Relaxed structures from a DFT study of an O vacancy near the interface of Al2O3 on Ge(001)

They can include metastable forms and reference structures, such as a clean host or a free molecule. Learned potentials proposed many of the starting structures, and made any amorphous part.

A periodic cell (Al52Ge96H4O89, charge -2), relaxed in r2SCAN:
241
Lattice="11.3521 0 0 0 11.3521 0 0.9681 0.4424 29.8057" pbc="T T T"
O 8.57 8.786 0.076
Ge 4.48 4.288 0.393
Ge 5.105 10.612 0.42
Ge 2.166 2.021 0.47
Ge 7.529 1.454 0.685
Ge 10.649 4.907 0.74
Ge 1.128 6.574 0.8
Ge 7.518 7.477 0.849
Ge 9.93 9.742 0.884
Ge 3.387 0.337 1.836
Ge 0.352 3.024 1.858
Ge 6.006 2.972 1.883
Ge 3.14 5.755 1.921
Ge 5.882 8.828 1.98
Ge 8.893 5.87 2.098
Ge 0.288 8.499 2.08
Ge 8.82 0.098 2.196
Ge 1.812 10.151 3.222
Ge 4.51 7.277 3.324
Ge 10.341 1.591 3.381
Ge 1.799 4.315 3.424
Ge 7.375 4.429 3.354
Ge 4.665 1.615 3.464
Ge 7.377 10.032 3.546
Ge 10.228 7.252 3.621
Ge 3.097 8.675 4.749
Ge 0.394 0.145 4.764
Ge 8.817 2.978 4.759
Ge 5.962 5.861 4.768
Ge 6.002 0.155 4.898
Ge 3.19 2.958 4.882
Ge 0.354 5.756 4.856
Ge 8.806 8.667 4.975
Ge 4.586 4.437 6.246
Ge 10.234 4.369 6.236
Ge 1.733 7.251 6.241
Ge 4.535 10.059 6.228
Ge 1.76 1.536 6.281
Ge 7.444 1.585 6.269
Ge 7.368 7.213 6.299
Ge 10.289 10.128 6.256
Ge 8.846 0.156 7.679
Ge 0.291 2.959 7.667
Ge 5.981 2.988 7.656
Ge 3.138 5.817 7.652
Ge 8.822 5.786 7.673
Ge 0.288 8.639 7.654
Ge 5.947 8.662 7.677
Ge 3.157 11.458 7.693
Ge 4.577 1.556 9.102
Ge 10.245 1.56 9.12
Ge 1.717 4.4 9.087
Ge 7.408 4.375 9.093
Ge 4.537 7.234 9.084
Ge 10.224 7.227 9.108
Ge 1.704 10.052 9.077
Ge 7.399 10.082 9.09
Ge 3.074 2.912 10.493
Ge 8.803 2.956 10.532
Ge 5.98 5.816 10.457
Ge 11.643 5.799 10.531
Ge 3.095 8.631 10.49
Ge 8.774 8.63 10.515
Ge 6.003 11.503 10.534
Ge 11.668 11.481 10.501
Ge 4.544 4.376 11.806
Ge 7.341 7.209 11.948
Ge 4.503 10.072 11.87
Ge 10.212 10.101 11.884
Ge 1.678 1.518 12.011
Ge 7.426 1.552 12.015
Ge 10.244 4.342 11.953
Ge 1.689 7.261 11.97
Ge 5.918 3.033 13.306
Ge 3.155 5.754 13.254
Ge 8.792 5.755 13.31
Ge 5.84 8.638 13.289
Ge 11.607 8.75 13.357
Ge 3.111 11.407 13.379
Ge 8.922 11.49 13.426
Ge 11.517 2.836 13.457
Ge 1.765 4.293 14.637
Ge 7.311 10.065 14.604
Ge 4.623 1.475 14.708
Ge 10.159 7.279 14.67
Ge 7.451 4.291 14.792
Ge 4.453 7.189 14.758
Ge 1.641 10.133 14.931
Ge 10.101 1.608 15.172
Ge 11.701 5.837 15.83
Ge 6.392 0.459 15.986
Ge 6.235 6.025 15.98
Ge 8.529 8.549 16.019
Ge 3.073 2.767 16.091
Ge 2.736 8.311 16.16
Ge 7.921 2.411 16.376
Ge 0.539 0.396 16.573
O 7.437 7.212 16.689
O 1.41 7.023 16.845
H 10.978 5.139 16.997
O 1.745 1.878 17.102
H 5.81 11.418 17.331
O 6.355 3.121 17.395
O 9.085 9.454 17.385
O 3.537 9.059 17.498
O 3.55 3.531 17.643
O 5.742 5.828 17.719
O 8.682 2.291 18.084
O 11.694 10.964 18.107
O 6.46 9.131 18.206
Al 5.221 4.202 18.385
Al 6.586 7.318 18.529
Al 1.82 3.114 18.561
Al 0.941 6.73 18.589
Al 4.764 9.145 18.685
O 1.643 5.06 18.826
Al 7.027 2.405 18.987
O 11.392 3.023 18.995
Al 8.326 9.344 18.987
O 5.747 1.283 19.247
O 1.238 8.281 19.237
O 10.71 6.176 19.348
O 8.112 7.547 19.407
Al 11.673 9.745 19.395
Al 9.84 2.194 19.542
O 5.05 7.654 19.585
O 6.603 3.956 19.741
O 4.345 4.756 19.828
O 10.035 9.136 19.85
O 4.441 10.375 19.918
Al 11.187 4.55 20.034
O 7.693 10.637 20.045
O 2.476 2.987 20.219
Al 6.01 11.275 20.204
Al 2.685 4.902 20.329
Al 9.75 7.408 20.341
O 8.074 1.875 20.371
O 10.23 0.679 20.572
O 9.752 3.717 20.692
O 1.338 10.681 20.704
Al 5.606 4.418 21.13
O 2.938 6.55 21.085
Al 3.08 10.463 21.076
O 1.041 4.943 21.296
Al 4.502 7.475 21.264
Al 8.498 11.657 21.369
Al 8.388 3.111 21.615
Al 11.597 0.432 21.652
O 5.627 6.11 21.721
O 11.14 7.359 21.724
Al 2.713 2.368 21.86
Al 1.373 6.601 21.917
O 8.746 6.965 21.853
O 3.446 0.638 22.007
O 3.497 8.979 21.993
O 6.278 11.521 21.979
O 4.571 3.269 22.051
O 6.237 8.503 22.128
O 0.955 1.886 22.319
Al 7.044 6.964 22.318
O 7.261 4.214 22.36
O 8.792 1.666 22.594
O 8.489 10.332 22.705
Al 4.917 0.598 23.039
Al 10.022 7.114 23.072
Al 6.761 9.843 23.141
O 11.262 10.899 23.166
O 2.575 3.237 23.478
O 1.711 6.711 23.577
Al 3.843 9.081 23.745
Al 4.292 3.434 23.796
O 5.109 10.377 23.85
Al 0.896 2.697 24.045
O 7.34 6.437 24.004
Al 9.76 10.257 23.994
Al 7.108 4.571 24.117
O 10.371 5.793 24.24
O 10.035 8.472 24.18
O 4.854 1.819 24.297
Al 8.866 1.838 24.303
O 4.431 7.599 24.342
O 10.289 2.906 24.433
O 5.293 4.75 24.499
O 7.385 2.772 24.613
O 2.586 10.035 24.623
Al 1.045 10.932 24.565
Al 12.124 5.937 24.719
O 7.13 9.103 24.87
O 9.033 11.578 25.02
O 1.321 1.25 25.057
O 0.884 4.249 25.156
Al 9.932 4.414 25.398
Al 4.914 6.331 25.36
Al 7.554 7.425 25.489
O 11.225 10.086 25.595
O 8.15 4.736 25.702
Al 10.724 8.272 25.94
Al 5.199 1.474 26.044
O 12.025 6.995 26.132
O 6.602 0.39 26.198
Al 6.456 9.983 26.308
O 3.742 0.591 26.43
Al 7.314 3.26 26.376
O 9.047 7.653 26.415
Al 3.254 10.166 26.352
O 2.793 3.118 26.604
O 3.831 5.908 26.678
Al 2.158 1.463 26.775
O 5.654 2.993 26.81
Al 8.421 11.699 26.773
Al 0.942 3.86 26.935
O 2.773 8.518 26.922
O 4.889 9.613 26.926
O 8.529 2.169 26.953
O 10.477 4.075 27.04
O 1.722 10.99 27.221
Al 2.164 6.857 27.253
O 7.954 9.986 27.349
O 11.973 2.199 27.491
Al 11.3 10.584 27.455
O 10.027 0.416 27.584
Al 3.522 4.366 27.552
O 10.742 8.914 27.656
Al 10.179 2.299 27.783
O 1.825 5.114 27.806
Al 9.016 8.683 27.972
Al 6.489 6.842 28.175
Al 3.92 8.62 28.387
O 6.356 5.199 28.775
O 2.679 1.4 28.933
O 2.586 7.348 28.947
O 8.058 7.474 28.918
H 5.631 10.522 28.889
O 5.299 7.768 28.954
Al 2.19 11.078 28.997
H 11.044 5.122 29.159
O 4.04 3.846 29.258
O 11.823 10.815 29.303
O 9.674 2.631 29.445
O 3.352 9.936 29.4
O 7.407 0.77 29.614

A periodic cell (Al52Ge96H4O89), relaxed in r2SCAN:
241
Lattice="11.3521 0 0 0 11.3521 0 0.9681 0.4424 29.8057" pbc="T T T"
O 8.563 8.762 0.109
Ge 2.089 1.986 0.449
Ge 4.419 4.282 0.358
Ge 5.038 10.578 0.425
Ge 7.483 1.431 0.695
Ge 10.604 4.903 0.704
Ge 1.094 6.557 0.754
Ge 7.498 7.463 0.863
Ge 9.905 9.736 0.878
Ge 3.367 0.353 1.862
Ge 5.976 2.984 1.86
Ge 0.32 3.053 1.869
Ge 3.107 5.76 1.886
Ge 0.274 8.488 2.043
Ge 5.861 8.82 1.983
Ge 8.883 5.876 2.11
Ge 8.788 0.081 2.193
Ge 1.775 10.146 3.193
Ge 7.354 4.427 3.342
Ge 4.477 7.269 3.302
Ge 10.304 1.584 3.361
Ge 1.787 4.332 3.415
Ge 4.654 1.635 3.463
Ge 7.35 10.025 3.546
Ge 10.227 7.255 3.611
Ge 3.097 8.702 4.737
Ge 0.376 0.157 4.751
Ge 8.813 2.997 4.76
Ge 0.346 5.763 4.848
Ge 5.945 5.871 4.753
Ge 5.991 0.166 4.889
Ge 3.173 2.971 4.873
Ge 8.792 8.662 4.961
Ge 4.569 4.449 6.232
Ge 10.229 4.383 6.231
Ge 1.715 7.265 6.222
Ge 4.529 10.077 6.218
Ge 10.266 10.131 6.234
Ge 1.746 1.543 6.26
Ge 7.428 1.591 6.257
Ge 7.353 7.215 6.282
Ge 0.287 2.969 7.648
Ge 5.982 3.014 7.649
Ge 3.143 5.853 7.648
Ge 0.284 8.666 7.649
Ge 3.146 0.121 7.671
Ge 8.848 0.176 7.673
Ge 8.811 5.798 7.656
Ge 5.943 8.674 7.656
Ge 4.565 1.567 9.075
Ge 10.246 1.58 9.107
Ge 1.708 4.413 9.06
Ge 7.41 4.393 9.084
Ge 10.209 7.238 9.085
Ge 4.542 7.261 9.079
Ge 1.708 10.072 9.065
Ge 7.389 10.092 9.065
Ge 5.987 5.841 10.449
Ge 6.006 0.177 10.512
Ge 3.09 2.95 10.485
Ge 8.804 2.976 10.516
Ge 11.647 5.825 10.509
Ge 3.097 8.655 10.479
Ge 8.781 8.661 10.503
Ge 11.676 11.504 10.483
Ge 4.549 4.409 11.799
Ge 4.505 10.098 11.847
Ge 10.248 4.364 11.925
Ge 7.348 7.232 11.935
Ge 1.688 7.281 11.948
Ge 10.228 10.12 11.862
Ge 1.684 1.538 11.99
Ge 7.431 1.572 11.99
Ge 3.151 5.784 13.238
Ge 5.927 3.055 13.278
Ge 8.827 5.797 13.3
Ge 5.859 8.686 13.279
Ge 11.612 8.768 13.337
Ge 11.542 2.884 13.44
Ge 3.136 11.442 13.378
Ge 8.942 11.514 13.387
Ge 1.771 4.334 14.645
Ge 7.345 10.102 14.584
Ge 4.646 1.51 14.704
Ge 7.456 4.328 14.735
Ge 4.453 7.221 14.723
Ge 10.189 7.308 14.687
Ge 1.633 10.15 14.901
Ge 10.125 1.615 15.12
Ge 6.459 0.523 15.948
Ge 11.747 5.897 15.886
Ge 6.237 6.056 15.93
Ge 8.53 8.568 16.01
Ge 3.079 2.791 16.076
Ge 2.748 8.349 16.152
Ge 7.972 2.49 16.336
Ge 0.546 0.416 16.552
O 7.434 7.229 16.657
O 1.473 7.064 16.901
O 1.749 1.891 17.078
H 11.018 5.206 17.058
O 6.431 3.234 17.31
H 5.937 11.498 17.317
O 9.066 9.445 17.402
O 3.534 9.124 17.471
O 3.545 3.56 17.619
O 5.678 5.875 17.65
O 8.74 2.364 18.037
O 11.656 10.963 18.064
O 6.421 9.143 18.153
Al 5.253 4.224 18.335
Al 6.482 7.33 18.491
Al 1.835 3.109 18.557
Al 1.013 6.784 18.691
Al 4.735 9.201 18.683
Al 7.104 2.505 18.933
O 1.665 5.108 18.918
O 11.422 3.063 19.018
Al 8.215 9.391 18.952
O 5.781 1.404 19.056
O 1.261 8.355 19.279
O 8 7.545 19.381
Al 11.631 9.782 19.397
O 10.794 6.232 19.545
Al 9.863 2.215 19.566
O 5.014 7.71 19.585
O 6.658 4.041 19.672
O 4.397 4.755 19.774
O 4.416 10.492 19.84
O 10.004 9.082 19.857
O 7.614 10.69 19.987
Al 11.297 4.548 20.147
Al 5.955 11.436 20.083
O 2.504 2.953 20.189
Al 9.568 7.383 20.17
O 8.105 1.974 20.342
Al 2.786 4.859 20.35
O 10.171 0.663 20.535
O 1.292 10.713 20.689
O 9.843 3.734 20.773
Al 3.049 10.494 21.014
Al 5.658 4.408 21.094
O 3.157 6.45 21.269
Al 4.673 7.514 21.329
Al 8.286 0.353 21.404
O 1.202 4.873 21.404
Al 11.501 0.418 21.645
O 5.797 6.102 21.617
Al 8.45 3.133 21.663
O 6.301 0.499 21.773
Al 2.616 2.307 21.837
O 9.001 6.958 21.837
O 3.541 9.026 21.905
O 3.433 0.637 21.964
O 4.56 3.288 21.986
O 6.351 8.419 22.119
O 0.86 1.875 22.291
Al 7.207 6.875 22.31
O 7.3 4.226 22.383
Al 1.85 6.227 22.365
O 8.755 1.657 22.609
O 8.363 10.35 22.738
Al 4.986 0.657 22.909
O 11.781 6.962 23.005
O 11.195 10.861 23.148
Al 10.041 7.027 23.284
Al 6.799 9.636 23.303
O 2.541 3.106 23.459
Al 3.869 9.198 23.648
Al 4.252 3.356 23.72
O 5.198 10.412 23.674
O 2.455 5.876 23.994
O 7.422 6.419 24.014
Al 9.688 10.265 24
Al 0.829 2.658 24.058
O 4.441 7.67 24.139
O 4.851 1.775 24.249
Al 7.024 4.584 24.157
O 9.906 8.497 24.2
Al 8.764 1.819 24.329
O 5.156 4.751 24.355
O 10.223 5.721 24.445
O 10.179 2.864 24.489
Al 1.004 10.891 24.532
O 7.292 2.767 24.648
Al 12.084 5.894 24.635
O 2.585 10.034 24.573
Al 4.047 6.14 24.804
O 1.252 1.201 25.039
O 7.064 9.006 24.973
O 8.958 11.558 25.04
O 12.129 4.18 25.142
Al 9.822 4.352 25.497
Al 7.502 7.3 25.639
O 11.201 10.064 25.586
O 8.02 4.719 25.792
Al 10.703 8.259 25.941
Al 5.153 1.42 26.003
O 12.052 7.016 26.007
O 6.543 11.677 26.237
Al 3.209 10.131 26.339
O 3.685 0.557 26.378
Al 7.208 3.24 26.428
O 9.076 7.609 26.44
Al 6.438 9.899 26.419
O 3.73 5.884 26.534
O 2.731 3.078 26.574
Al 2.103 1.424 26.729
O 5.522 2.968 26.794
Al 8.362 11.676 26.799
Al 0.904 3.82 26.922
O 2.744 8.486 26.897
O 8.434 2.149 27.009
O 4.832 9.609 26.974
O 10.429 4.027 27.111
Al 2.138 6.813 27.199
O 1.689 10.951 27.213
O 7.945 9.963 27.415
Al 11.258 10.572 27.441
O 11.938 2.154 27.488
Al 3.525 4.328 27.467
O 9.983 11.754 27.577
O 10.737 8.898 27.669
Al 10.137 2.266 27.797
O 1.797 5.077 27.788
Al 9.005 8.62 27.973
Al 6.465 6.864 28.123
Al 3.897 8.584 28.377
O 6.239 5.188 28.72
O 2.657 1.344 28.94
O 2.563 7.298 28.909
H 5.536 10.527 28.891
O 8.054 7.431 28.972
O 5.273 7.75 28.994
Al 2.153 11.027 28.978
H 10.979 5.075 29.14
O 3.97 3.789 29.282
O 11.783 10.825 29.304
O 3.29 9.875 29.425
O 9.655 2.58 29.476
O 7.331 0.754 29.659

A periodic cell (Al52Ge96H4O89, charge +2), relaxed in r2SCAN:
241
Lattice="11.3521 0 0 0 11.3521 0 0.9681 0.4424 29.8057" pbc="T T T"
O 8.482 8.739 0.072
Ge 2.085 1.851 0.417
Ge 4.476 4.124 0.367
Ge 5.098 10.481 0.483
Ge 7.492 1.386 0.744
Ge 10.677 4.847 0.678
Ge 1.185 6.506 0.698
Ge 7.55 7.35 0.903
Ge 9.868 9.657 0.861
Ge 0.358 2.975 1.839
Ge 3.38 0.257 1.858
Ge 5.991 2.894 1.939
Ge 3.176 5.706 1.873
Ge 0.287 8.419 2.004
Ge 5.943 8.739 2.046
Ge 8.963 5.788 2.123
Ge 8.822 11.381 2.2
Ge 1.78 10.076 3.189
Ge 4.522 7.207 3.332
Ge 10.34 1.534 3.36
Ge 1.836 4.252 3.382
Ge 7.392 4.372 3.361
Ge 4.654 1.534 3.488
Ge 10.281 7.186 3.614
Ge 7.413 9.97 3.58
Ge 3.111 8.637 4.74
Ge 0.401 0.103 4.755
Ge 8.844 2.933 4.769
Ge 0.405 5.697 4.839
Ge 5.984 5.812 4.776
Ge 6.021 0.094 4.912
Ge 3.197 2.907 4.879
Ge 8.848 8.596 4.976
Ge 10.268 4.327 6.226
Ge 4.592 4.391 6.238
Ge 1.745 7.204 6.235
Ge 4.547 10.01 6.227
Ge 10.299 10.079 6.247
Ge 1.765 1.49 6.269
Ge 7.454 1.537 6.271
Ge 7.389 7.164 6.295
Ge 8.871 0.12 7.685
Ge 0.311 2.917 7.661
Ge 6.004 2.966 7.656
Ge 8.843 5.74 7.657
Ge 3.171 5.799 7.662
Ge 0.311 8.612 7.658
Ge 5.966 8.618 7.667
Ge 3.169 11.422 7.676
Ge 4.587 1.521 9.078
Ge 10.262 1.534 9.119
Ge 1.729 4.366 9.077
Ge 7.424 4.353 9.089
Ge 4.563 7.213 9.095
Ge 10.227 7.188 9.085
Ge 1.727 10.027 9.071
Ge 7.404 10.042 9.079
Ge 3.124 2.908 10.496
Ge 8.805 2.928 10.517
Ge 6.011 5.804 10.47
Ge 11.656 5.782 10.517
Ge 3.115 8.618 10.487
Ge 8.791 8.597 10.507
Ge 0.343 11.459 10.493
Ge 6.021 11.49 10.521
Ge 4.581 4.365 11.823
Ge 10.217 4.34 11.918
Ge 1.695 7.249 11.946
Ge 4.514 10.073 11.855
Ge 10.234 10.064 11.851
Ge 1.714 1.5 11.991
Ge 7.431 1.54 12.009
Ge 7.359 7.197 11.973
Ge 3.163 5.756 13.223
Ge 5.949 3.025 13.336
Ge 5.871 8.683 13.294
Ge 11.61 8.729 13.34
Ge 11.549 2.87 13.383
Ge 8.802 5.73 13.353
Ge 3.172 11.427 13.404
Ge 8.911 11.424 13.369
Ge 1.729 4.332 14.599
Ge 4.476 7.187 14.698
Ge 10.173 7.279 14.687
Ge 7.309 10.106 14.664
Ge 4.658 1.502 14.777
Ge 7.467 4.253 14.857
Ge 1.664 10.103 14.885
Ge 10.247 1.455 15.006
Ge 11.744 5.893 15.887
Ge 6.239 6.035 15.946
Ge 6.523 0.609 16.039
Ge 2.966 2.771 16.025
Ge 8.527 8.539 16.024
Ge 2.777 8.321 16.136
Ge 8.321 2.367 16.237
Ge 0.595 0.355 16.551
O 7.427 7.201 16.704
O 1.475 7.067 16.889
O 1.677 1.893 17.085
H 11.047 5.196 17.076
O 3.523 9.175 17.433
O 9.082 9.416 17.41
H 6.075 0.287 17.454
O 6.208 3.413 17.534
O 3.333 3.68 17.537
O 5.517 5.993 17.621
O 8.722 2.523 17.993
O 6.419 9.185 18.138
O 11.625 10.973 18.081
Al 4.915 4.352 18.162
Al 6.452 7.371 18.468
Al 1.756 3.195 18.554
Al 4.725 9.252 18.643
Al 1.003 6.792 18.676
Al 7.007 2.636 18.936
O 1.7 5.168 18.93
Al 8.199 9.411 18.94
O 11.378 3.145 19.062
O 5.731 1.493 19.271
O 1.275 8.348 19.285
O 7.961 7.577 19.402
Al 11.646 9.768 19.386
O 10.772 6.257 19.541
Al 9.824 2.301 19.59
O 4.974 7.761 19.553
O 4.48 4.751 19.792
O 4.431 10.509 19.834
O 10.012 9.108 19.855
O 7.64 10.698 20.005
O 6.993 3.994 20.143
Al 9.555 7.42 20.142
Al 5.984 11.428 20.134
O 8.146 1.886 20.202
O 2.509 3.034 20.158
Al 11.2 4.591 20.219
Al 2.803 4.899 20.346
O 10.219 0.741 20.605
O 1.326 10.695 20.674
O 9.738 3.781 20.807
Al 3.082 10.516 21.006
Al 5.677 4.483 21.197
Al 8.473 0.432 21.304
O 3.12 6.479 21.263
Al 4.614 7.578 21.28
O 1.139 4.936 21.426
Al 8.108 3.316 21.463
Al 11.591 0.423 21.621
O 5.747 6.215 21.613
Al 2.73 2.361 21.783
O 8.987 7.021 21.821
O 4.528 3.29 21.947
O 3.547 9.044 21.917
O 6.254 11.556 21.918
O 3.468 0.665 21.957
O 6.368 8.554 22.079
O 1.025 1.833 22.233
Al 7.173 6.989 22.236
Al 1.77 6.317 22.339
O 8.375 1.828 22.533
O 7.109 4.307 22.612
O 8.518 10.458 22.677
Al 4.923 0.679 22.989
Al 6.754 10.008 22.998
O 11.702 7.073 23.06
O 11.187 10.893 23.13
Al 9.964 6.945 23.285
O 2.605 3.136 23.458
Al 4.304 3.431 23.681
Al 3.88 9.183 23.669
O 5.09 10.471 23.79
Al 0.955 2.592 23.971
O 2.381 5.946 23.968
O 7.519 6.58 23.963
Al 9.651 10.492 24.066
Al 8.864 2.011 24.151
O 10.501 2.632 24.162
O 4.476 7.668 24.161
O 4.987 1.902 24.272
O 5.114 4.828 24.34
Al 7.012 4.828 24.417
O 10.184 5.641 24.418
O 9.626 8.309 24.506
Al 1.028 10.915 24.473
Al 12.05 5.884 24.637
O 2.517 9.959 24.551
O 7.148 9.414 24.749
O 8.276 3.558 24.843
Al 3.982 6.157 24.785
O 8.867 0.465 25.037
O 1.311 1.175 25.027
O 12.078 4.165 25.124
Al 7.897 7.881 25.061
Al 10.035 4.055 25.193
O 11.1 10.122 25.457
Al 10.904 8.368 25.877
O 11.995 6.999 26.024
Al 4.992 1.524 26.053
O 6.423 0.521 26.215
Al 6.372 10.099 26.245
O 6.986 5.2 26.339
Al 3.155 10.066 26.307
O 3.606 0.515 26.38
O 3.655 5.757 26.474
O 2.619 2.996 26.562
O 7.934 7.603 26.736
O 4.832 9.549 26.745
Al 8.159 0.579 26.843
Al 2.005 1.351 26.769
O 2.739 8.359 26.784
O 5.221 3.083 26.908
Al 12.22 3.754 26.915
O 10.319 3.918 26.933
O 1.556 10.854 27.135
Al 2.175 6.68 27.205
O 8.091 2.354 27.33
Al 6.879 3.675 27.269
Al 3.596 4.163 27.383
O 10.343 8.926 27.436
O 7.785 10.149 27.371
Al 11.07 10.638 27.439
O 9.83 0.519 27.528
O 11.85 2.113 27.531
Al 10.018 2.342 27.847
O 1.735 5.008 27.781
Al 6.842 6.47 27.774
Al 8.659 8.717 28.021
Al 4.062 8.398 28.112
O 5.436 7.349 28.255
O 6.541 4.8 28.742
O 2.587 1.19 28.923
O 2.74 7.169 28.86
Al 2.133 10.841 28.891
H 5.609 10.359 28.967
H 10.989 5.052 29.139
O 8.069 7.297 29.052
O 3.383 9.733 29.115
O 11.722 10.638 29.203
O 3.994 3.691 29.28
O 9.67 2.598 29.559
O 7.336 0.709 29.693

A periodic cell (Al52Ge96H4O89, charge +2), relaxed in r2SCAN:
241
Lattice="11.3521 0 0 0 11.3521 0 0.9681 0.4424 29.8057" pbc="T T T"
O 8.471 8.703 0.052
Ge 4.532 4.054 0.362
Ge 2.094 1.778 0.479
Ge 10.672 4.815 0.518
Ge 5.066 10.418 0.536
Ge 1.188 6.503 0.554
Ge 7.446 1.311 0.744
Ge 9.868 9.608 0.828
Ge 7.571 7.295 0.885
Ge 0.344 2.985 1.789
Ge 3.174 5.683 1.778
Ge 3.383 0.222 1.928
Ge 6.014 2.856 1.964
Ge 0.299 8.384 1.969
Ge 5.968 8.684 2.047
Ge 9.016 5.744 2.093
Ge 8.83 11.339 2.172
Ge 1.77 10.045 3.205
Ge 10.337 1.526 3.32
Ge 1.828 4.258 3.33
Ge 4.507 7.169 3.299
Ge 7.418 4.364 3.35
Ge 4.667 1.522 3.519
Ge 10.29 7.161 3.594
Ge 7.428 9.942 3.573
Ge 0.387 0.097 4.74
Ge 3.116 8.604 4.732
Ge 8.853 2.915 4.758
Ge 0.417 5.687 4.826
Ge 5.981 5.788 4.755
Ge 3.186 2.916 4.857
Ge 6.042 11.423 4.916
Ge 8.866 8.578 4.966
Ge 1.764 1.485 6.249
Ge 10.279 4.311 6.213
Ge 4.592 4.38 6.229
Ge 1.752 7.186 6.236
Ge 4.556 9.988 6.217
Ge 10.302 10.069 6.244
Ge 7.469 1.523 6.269
Ge 7.393 7.146 6.276
Ge 6.008 2.953 7.646
Ge 8.85 5.725 7.644
Ge 0.318 2.906 7.657
Ge 3.18 5.787 7.664
Ge 0.319 8.603 7.652
Ge 5.978 8.602 7.66
Ge 3.176 11.414 7.656
Ge 8.881 11.461 7.69
Ge 4.592 1.51 9.07
Ge 10.271 1.527 9.121
Ge 7.429 4.342 9.081
Ge 1.736 4.356 9.077
Ge 4.574 7.203 9.095
Ge 10.232 7.179 9.078
Ge 1.736 10.022 9.062
Ge 7.411 10.033 9.079
Ge 3.134 2.9 10.495
Ge 8.812 2.924 10.515
Ge 6.023 5.796 10.471
Ge 11.663 5.777 10.515
Ge 3.126 8.615 10.482
Ge 8.8 8.589 10.507
Ge 0.356 11.453 10.493
Ge 6.027 11.484 10.519
Ge 4.591 4.358 11.825
Ge 10.221 4.341 11.919
Ge 1.707 7.245 11.945
Ge 4.521 10.07 11.856
Ge 10.249 10.054 11.851
Ge 1.726 1.494 11.994
Ge 7.438 1.538 12.009
Ge 7.369 7.19 11.976
Ge 3.178 5.757 13.227
Ge 5.957 3.022 13.344
Ge 5.876 8.678 13.293
Ge 11.625 8.724 13.346
Ge 11.56 2.872 13.378
Ge 8.811 5.73 13.365
Ge 3.184 11.423 13.412
Ge 8.924 11.421 13.362
Ge 1.736 4.336 14.597
Ge 4.486 7.189 14.712
Ge 10.188 7.279 14.7
Ge 7.322 10.103 14.654
Ge 4.667 1.501 14.791
Ge 7.458 4.267 14.87
Ge 1.676 10.102 14.897
Ge 10.257 1.459 14.997
Ge 11.755 5.889 15.904
Ge 6.544 0.604 16.037
Ge 2.969 2.777 16.029
Ge 6.257 6.064 15.982
Ge 8.529 8.538 16.028
Ge 8.334 2.379 16.228
Ge 2.784 8.316 16.156
Ge 0.604 0.369 16.549
O 7.457 7.205 16.712
O 1.489 7.057 16.905
O 1.681 1.907 17.088
H 11.064 5.175 17.085
O 9.053 9.438 17.41
H 6.107 11.598 17.445
O 6.214 3.451 17.522
O 3.332 3.704 17.531
O 3.526 9.145 17.465
O 5.517 6.027 17.651
O 8.736 2.559 17.978
O 11.613 10.99 18.072
Al 4.913 4.372 18.16
O 6.384 9.154 18.19
Al 1.772 3.223 18.571
Al 6.398 7.363 18.593
Al 1.031 6.807 18.706
Al 4.689 9.231 18.716
Al 7.018 2.668 18.921
Al 8.175 9.405 18.939
O 1.727 5.188 18.974
O 11.391 3.173 19.07
O 5.741 1.528 19.255
O 1.279 8.38 19.278
O 7.962 7.576 19.429
Al 11.646 9.795 19.387
Al 9.839 2.331 19.585
O 10.8 6.267 19.562
O 4.941 7.779 19.678
O 4.495 4.772 19.785
O 10.013 9.12 19.848
O 4.416 10.555 19.833
O 7.639 10.72 19.981
O 7 4.01 20.143
Al 9.575 7.431 20.137
Al 5.982 11.454 20.105
O 8.161 1.905 20.179
O 2.524 3.037 20.163
Al 11.226 4.603 20.253
Al 2.839 4.904 20.391
O 10.235 0.762 20.593
O 1.329 10.738 20.663
O 9.745 3.798 20.818
Al 3.08 10.566 21.019
Al 5.681 4.508 21.198
Al 8.495 0.446 21.265
O 3.142 6.463 21.345
Al 8.104 3.315 21.457
O 1.166 4.911 21.474
Al 4.614 7.592 21.473
Al 11.604 0.457 21.622
O 5.81 6.225 21.593
Al 2.714 2.416 21.815
O 9.013 7.016 21.811
O 6.256 11.582 21.89
O 3.464 0.725 21.965
O 4.435 3.433 21.966
O 3.526 9.134 21.963
O 6.397 8.581 22.059
O 1.006 1.884 22.236
Al 7.206 7.025 22.207
Al 1.815 6.264 22.433
O 8.386 1.821 22.511
O 7.054 4.237 22.622
O 8.545 10.478 22.631
Al 4.932 0.714 22.962
Al 6.777 10.038 22.95
O 11.716 7.025 23.085
O 11.229 10.907 23.13
Al 9.985 6.899 23.267
O 2.582 3.148 23.52
Al 4.265 3.559 23.713
Al 3.892 9.211 23.724
O 5.122 10.511 23.785
O 7.525 6.552 23.927
O 4.452 7.588 23.851
Al 0.921 2.625 23.974
Al 9.672 10.49 24.021
Al 8.846 2.002 24.133
O 2.361 5.911 24.087
O 4.992 1.97 24.219
O 10.47 2.649 24.155
Al 6.957 4.822 24.393
O 5.086 4.921 24.43
O 10.156 5.614 24.432
O 9.639 8.277 24.453
Al 1.04 10.913 24.514
Al 12.017 5.866 24.688
O 7.22 9.386 24.668
O 2.551 9.984 24.67
O 8.22 3.52 24.857
O 8.884 0.448 25.014
O 1.292 1.206 25.01
Al 3.884 6.351 25.01
Al 7.936 7.844 25.011
Al 9.988 4.036 25.218
O 12.037 4.147 25.207
O 11.064 10.1 25.426
Al 10.858 8.34 25.843
Al 5.062 1.482 25.943
O 11.959 7.019 26.037
O 6.45 0.463 26.119
Al 6.421 10.052 26.12
O 7.043 5.171 26.337
O 3.122 7.693 26.26
O 3.618 0.624 26.393
O 4.863 9.429 26.392
Al 3.258 10.229 26.39
O 3.641 5.421 26.627
Al 1.925 1.388 26.727
O 7.984 7.57 26.689
Al 8.162 0.521 26.802
O 2.547 3.017 26.778
O 5.34 2.967 26.87
Al 12.138 3.768 27.014
O 10.215 3.862 26.954
O 1.459 10.939 27.027
Al 6.978 3.632 27.224
Al 2.155 6.453 27.194
O 8.09 2.265 27.326
O 7.75 10.104 27.339
Al 3.877 3.885 27.406
O 10.314 8.909 27.403
Al 11.022 10.602 27.378
O 9.797 0.462 27.538
O 11.79 2.091 27.568
Al 6.926 6.404 27.73
Al 4.129 8.183 27.687
Al 9.969 2.284 27.855
O 1.318 5.123 27.935
Al 8.647 8.684 27.995
O 5.515 7.301 28.122
O 3.282 9.722 28.216
O 6.566 4.727 28.713
O 2.694 7.296 28.701
Al 2.065 10.805 28.749
O 2.598 1.066 29.036
O 8.085 7.25 29.025
H 5.447 10.269 29.07
O 11.718 10.517 29.137
H 10.681 4.938 29.199
O 4.079 3.554 29.287
O 9.61 2.54 29.562
O 7.259 0.655 29.689
